Relaxed structures: P212121 KAs(001) on F-43m GaAs(110)

3 cells of KAs(001) on 6 of GaAs(110), with [010] along [1-1-2]; the film is strained by +4.3% and +1.9% in the plane and −1.8% along its normal. The learned potential PET-MAD placed the film on the substrate, for up to three pairs of terminations. DFT then relaxed up to 6 Å on each side of the interface, with the rest of the substrate held and the rest of the film rigid, and the same atoms of each slab alone.

The interface (120 As, 72 Ga and 48 K atoms), relaxed in r2SCAN+rVV10:
240
Lattice="3.9949 5.6497 0 -15.9798 11.2994 0 0 0 60.48" pbc="T T F"
As -0.008 1.229 6.934
As -7.998 6.878 6.934
As -4.003 6.878 6.934
As -0.008 6.878 6.934
As -11.993 12.528 6.934
As -7.998 12.528 6.934
Ga -2.005 2.421 7.603
Ga -9.995 8.071 7.603
Ga -6 8.071 7.603
Ga -2.005 8.071 7.603
Ga -13.99 13.72 7.603
Ga -9.995 13.72 7.603
Ga -0.001 0.015 9.087
Ga -7.991 5.665 9.087
Ga -3.996 5.665 9.087
Ga -0.001 5.665 9.087
Ga -11.986 11.314 9.087
Ga -7.991 11.314 9.087
As -5.995 4.246 9.187
As -2 4.246 9.187
As 1.995 4.246 9.187
As -13.985 9.896 9.187
As -9.99 9.896 9.187
As -5.995 9.896 9.187
As -0.001 1.387 11.153
Ga -1.998 2.811 11.184
As -7.991 7.037 11.153
As -3.996 7.037 11.153
As -0.001 7.037 11.153
Ga -9.988 8.46 11.184
Ga -5.992 8.46 11.184
Ga -1.998 8.46 11.184
As -11.986 12.687 11.153
As -7.991 12.687 11.153
Ga -13.982 14.11 11.184
Ga -9.988 14.11 11.184
Ga 0 0 13.166
As -5.992 4.237 13.166
As -1.997 4.237 13.166
As 1.998 4.237 13.166
Ga -7.99 5.65 13.166
Ga -3.995 5.65 13.166
Ga 0 5.65 13.166
As -13.982 9.887 13.166
As -9.987 9.887 13.166
As -5.992 9.887 13.166
Ga -11.985 11.299 13.166
Ga -7.99 11.299 13.166
As 0 1.412 15.164
Ga -1.998 2.825 15.164
Ga 1.998 2.825 15.164
As -7.99 7.062 15.164
As -3.995 7.062 15.164
As 0 7.062 15.164
Ga -9.987 8.475 15.164
Ga -5.992 8.475 15.164
Ga -1.997 8.475 15.164
As -11.985 12.712 15.164
As -7.99 12.712 15.164
Ga -9.987 14.124 15.164
Ga 0 0 17.161
As -5.992 4.237 17.161
As -1.997 4.237 17.161
As 1.998 4.237 17.161
Ga -7.99 5.65 17.161
Ga -3.995 5.65 17.161
Ga 0 5.65 17.161
As -13.982 9.887 17.161
As -9.987 9.887 17.161
As -5.992 9.887 17.161
Ga -11.985 11.299 17.161
Ga -7.99 11.299 17.161
As 0 1.412 19.159
Ga -1.998 2.825 19.159
Ga 1.998 2.825 19.159
As -7.99 7.062 19.159
As -3.995 7.062 19.159
As 0 7.062 19.159
Ga -9.987 8.475 19.159
Ga -5.992 8.475 19.159
Ga -1.997 8.475 19.159
As -11.985 12.712 19.159
As -7.99 12.712 19.159
Ga -9.987 14.124 19.159
Ga 0 0 21.156
As -5.992 4.237 21.156
As -1.997 4.237 21.156
As 1.998 4.237 21.156
Ga -7.99 5.65 21.156
Ga -3.995 5.65 21.156
Ga 0 5.65 21.156
As -13.982 9.887 21.156
As -9.987 9.887 21.156
As -5.992 9.887 21.156
Ga -11.985 11.299 21.156
Ga -7.99 11.299 21.156
As 0 1.412 23.153
Ga -1.998 2.825 23.153
Ga 1.998 2.825 23.153
As -7.99 7.062 23.153
As -3.995 7.062 23.153
As 0 7.062 23.153
Ga -9.987 8.475 23.153
Ga -5.992 8.475 23.153
Ga -1.997 8.475 23.153
As -11.985 12.712 23.153
As -7.99 12.712 23.153
Ga -9.987 14.124 23.153
Ga -3.987 5.626 25.132
Ga 0.002 5.637 25.139
Ga 3.992 5.647 25.146
Ga -11.988 11.3 25.136
Ga -7.985 11.281 25.135
Ga -3.996 11.284 25.126
As -1.993 4.205 25.188
As 1.995 4.219 25.179
As -9.994 9.874 25.181
As -5.99 9.86 25.169
As -1.998 9.862 25.171
As -9.988 15.528 25.159
As -3.976 7.044 27.139
As -7.991 7.089 27.107
As 0.009 7.054 27.149
As -7.975 12.72 27.134
As -11.972 12.755 27.118
As 0.015 1.419 27.161
Ga -9.983 8.519 27.24
Ga -5.967 8.48 27.207
Ga -1.987 8.482 27.211
Ga -9.957 14.164 27.198
Ga -1.987 2.838 27.251
Ga 2.004 2.882 27.253
Ga -11.987 10.913 28.649
Ga -3.963 10.879 28.61
Ga -3.97 5.239 28.741
Ga 0.012 5.243 28.745
Ga -7.978 10.923 28.736
Ga -11.998 16.531 28.732
As -5.977 9.723 29.33
As -1.982 9.704 29.349
As -9.98 15.384 29.329
As -1.983 4.054 29.419
As -9.993 9.756 29.394
As 1.998 4.041 29.451
K 2.214 6.799 31.654
K -8.401 14.018 31.78
K -3.902 9.78 31.974
K -7.872 8.698 32.171
As -11.443 15.81 32.845
As -0.683 8.275 32.908
As -6.301 11.811 32.953
K -11.945 12.54 33.047
K -1.063 4.999 33.128
As 2.249 4.157 33.741
As -8.638 11.49 33.797
As -2.838 7.722 33.982
As -2.797 2.402 34.503
As -8.335 6.049 34.511
As -13.586 9.85 34.481
K -4.886 5.325 34.828
K 0.518 1.445 35.01
K -10.328 8.764 35.166
As -9.469 13.166 35.413
As 1.431 5.759 35.458
As -3.849 9.451 35.49
K -6.845 10.822 36.387
K -12.08 14.956 36.543
K -1.185 7.554 36.697
K -1.587 3.338 37.367
K -6.914 7.105 37.367
K -12.241 10.871 37.367
As -4.123 5.368 38.512
As -9.45 9.134 38.512
As -14.777 12.9 38.512
K 1.463 4.999 38.873
K -3.863 8.765 38.873
K -9.19 12.531 38.873
As -1.859 5.864 39.437
As -7.185 9.63 39.437
As -12.512 13.397 39.437
As -0.662 1.937 40.16
As -5.989 5.703 40.16
As -11.315 9.47 40.16
K -0.056 8.498 40.722
K -5.382 12.265 40.722
K -10.709 16.032 40.722
As -0.923 4.225 41.094
As -6.25 7.991 41.094
As -11.576 11.758 41.094
K -3.499 6.283 42.232
K -8.826 10.049 42.232
K -14.153 13.816 42.232
K 2.037 6.611 43.04
K -3.29 10.378 43.04
K -8.617 14.144 43.04
As -0.758 8.342 44.177
As -6.085 12.108 44.177
As -11.411 15.875 44.177
K -1.01 4.947 44.546
K -6.336 8.713 44.546
K -11.663 12.48 44.546
As 2.309 4.081 45.112
As -3.018 7.847 45.112
As -8.344 11.614 45.112
As -2.891 2.38 45.831
As -8.218 6.146 45.831
As -13.544 9.913 45.831
K 0.504 1.445 46.394
K -4.822 5.212 46.394
K -10.149 8.978 46.394
As 1.385 5.732 46.761
As -3.941 9.499 46.761
As -9.268 13.265 46.761
K -1.382 7.424 47.901
K -6.709 11.191 47.901
K -12.035 14.957 47.901
K -1.575 3.337 48.709
K -6.902 7.104 48.709
K -12.228 10.87 48.709
As -4.128 5.394 49.839
As -9.455 9.161 49.839
As -14.781 12.927 49.839
K 1.438 4.987 50.278
K -3.889 8.754 50.278
K -9.215 12.52 50.278
As -1.861 5.858 50.776
As -7.188 9.624 50.776
As -12.515 13.391 50.776
As -0.645 1.883 51.516
As -5.972 5.65 51.516
As -11.298 9.416 51.516
K 0.08 8.415 51.926
K -5.247 12.182 51.926
K -10.574 15.948 51.926
As -1.003 4.202 52.428
As -6.329 7.968 52.428
As -11.656 11.735 52.428
K 1.762 2.583 53.497
K -3.565 6.35 53.497
K -8.892 10.117 53.497

The strained slab of P212121 KAs(001) alone (48 As and 48 K atoms), relaxed in r2SCAN+rVV10:
96
Lattice="3.9949 5.6497 0 -15.9798 11.2994 0 0 0 35.84" pbc="T T F"
K 2.166 6.564 7.085
K -3.16 10.331 7.085
K -8.485 14.098 7.086
As -0.735 8.25 8.121
As -6.061 12.018 8.121
As -11.388 15.784 8.121
K -1.121 5.029 8.641
K -6.448 8.796 8.64
K -11.776 12.562 8.64
As 2.287 4.038 9.034
As -3.039 7.803 9.033
As -8.367 11.57 9.032
As -2.877 2.349 9.771
As -8.203 6.115 9.771
As -13.53 9.882 9.772
K 0.522 1.403 10.304
K -4.805 5.169 10.303
K -10.132 8.935 10.304
As 1.427 5.696 10.709
As -3.9 9.462 10.707
As -9.227 13.228 10.708
K -1.354 7.439 11.853
K -6.681 11.206 11.853
K -12.007 14.972 11.854
K -1.564 3.327 12.652
K -6.891 7.093 12.652
K -12.218 10.86 12.652
As -4.1 5.356 13.796
As -9.427 9.123 13.796
As -14.754 12.889 13.796
K 1.486 4.987 14.158
K -3.84 8.754 14.158
K -9.167 12.52 14.158
As -1.836 5.852 14.722
As -7.162 9.619 14.722
As -12.489 13.385 14.722
As -0.639 1.925 15.445
As -5.966 5.692 15.445
As -11.292 9.458 15.445
K -0.033 8.487 16.007
K -5.359 12.254 16.007
K -10.686 16.02 16.007
As -0.9 4.213 16.379
As -6.227 7.98 16.379
As -11.553 11.746 16.379
K -3.476 6.271 17.517
K -8.803 10.038 17.517
K -14.13 13.804 17.517
K 2.06 6.6 18.325
K -3.267 10.366 18.325
K -8.593 14.133 18.325
As -0.735 8.33 19.462
As -6.061 12.097 19.462
As -11.388 15.863 19.462
K -0.987 4.935 19.831
K -6.313 8.702 19.831
K -11.64 12.468 19.831
As 2.332 4.069 20.397
As -2.995 7.836 20.397
As -8.321 11.602 20.397
As -2.868 2.368 21.116
As -8.194 6.135 21.116
As -13.521 9.901 21.116
K 0.528 1.434 21.679
K -4.799 5.2 21.679
K -10.126 8.967 21.679
As 1.408 5.721 22.046
As -3.918 9.488 22.046
As -9.245 13.254 22.046
K -1.359 7.413 23.186
K -6.686 11.179 23.186
K -12.012 14.946 23.186
K -1.552 3.326 23.994
K -6.879 7.092 23.994
K -12.205 10.859 23.994
As -4.105 5.383 25.124
As -9.432 9.149 25.124
As -14.758 12.916 25.124
K 1.461 4.976 25.563
K -3.866 8.742 25.563
K -9.192 12.508 25.563
As -1.838 5.846 26.061
As -7.165 9.613 26.061
As -12.492 13.379 26.061
As -0.622 1.872 26.801
As -5.949 5.638 26.801
As -11.275 9.405 26.801
K -3.892 2.754 27.211
K -9.219 6.52 27.211
K -14.545 10.287 27.211
As -0.98 4.19 27.713
As -6.306 7.957 27.713
As -11.633 11.723 27.713
K 1.785 2.572 28.782
K -3.542 6.338 28.782
K -8.869 10.105 28.782
